Relaxed point defects in Zr2InN (P63/mmc)

Each is one defect in a periodic cell, named by the atoms that it adds and removes. Nearby atoms may have rearranged, and its site needn't be the most stable one. Unless it was free, the lattice is the bulk crystal's, which may come from another functional.

One interstitial Ne atom (In18N18NeZr36), relaxed in r2SCAN with the lattice free:
73
Lattice="4.9529 8.5787 0 4.9529 -8.5787 0 0 0 -14.9646" pbc="T T T"
N 4.953 -8.577 -14.93
N 3.304 -5.72 -14.93
N 6.602 -5.72 -14.93
N 4.953 -2.85 -14.945
N 3.31 -0.005 -14.945
N 6.595 -0.005 -14.945
N 4.953 2.866 -14.936
N 3.308 5.716 -14.936
N 6.598 5.716 -14.936
Zr 4.953 -4.761 -13.685
Zr 3.309 -1.902 -13.696
Zr 6.597 -1.902 -13.696
Zr 4.953 0.945 -13.696
Zr 1.655 0.951 -13.685
Zr 8.25 0.951 -13.685
Zr 3.299 3.811 -13.699
Zr 6.606 3.811 -13.699
Zr 4.953 6.675 -13.699
In 4.953 -6.672 -11.216
In 3.303 -3.802 -11.216
In 6.603 -3.802 -11.216
In 1.661 -0.958 -11.216
In 4.953 -0.953 -11.216
In 8.245 -0.958 -11.216
In 3.311 1.9 -11.216
In 6.595 1.9 -11.216
In 4.953 4.766 -11.216
Zr 4.953 -4.761 -8.746
Zr 3.309 -1.902 -8.736
Zr 6.597 -1.902 -8.736
Zr 4.953 0.945 -8.736
Zr 1.655 0.951 -8.746
Zr 8.251 0.951 -8.746
Zr 3.299 3.811 -8.733
Zr 6.606 3.811 -8.733
Zr 4.953 6.675 -8.733
N 4.953 -8.576 -7.502
N 3.304 -5.72 -7.502
N 6.602 -5.72 -7.502
N 4.953 -2.85 -7.488
N 3.31 -0.005 -7.488
N 6.596 -0.005 -7.488
N 4.953 2.866 -7.497
N 3.308 5.716 -7.497
N 6.598 5.716 -7.497
Zr 4.953 -6.672 -6.301
Zr 3.295 -3.813 -6.247
Zr 6.611 -3.813 -6.247
Zr 1.647 -0.959 -6.247
Zr 4.953 -0.953 -6.188
Zr 8.259 -0.959 -6.247
Zr 3.305 1.913 -6.247
Zr 6.601 1.913 -6.247
Zr 4.953 4.766 -6.208
Ne 4.953 -6.672 -3.728
In 4.953 -4.232 -3.734
In 3.211 -1.959 -3.734
In 6.694 -1.959 -3.734
In 2.113 0.686 -3.734
In 7.792 0.686 -3.734
In 4.953 1.058 -3.734
In 3.259 3.788 -3.734
In 6.647 3.788 -3.734
In 4.953 6.722 -3.734
Zr 4.953 -0.953 -1.28
Zr 4.953 4.766 -1.259
Zr 4.953 -6.672 -1.164
Zr 3.295 -3.813 -1.221
Zr 6.611 -3.813 -1.221
Zr 1.647 -0.959 -1.221
Zr 8.259 -0.959 -1.221
Zr 3.305 1.913 -1.221
Zr 6.601 1.913 -1.221
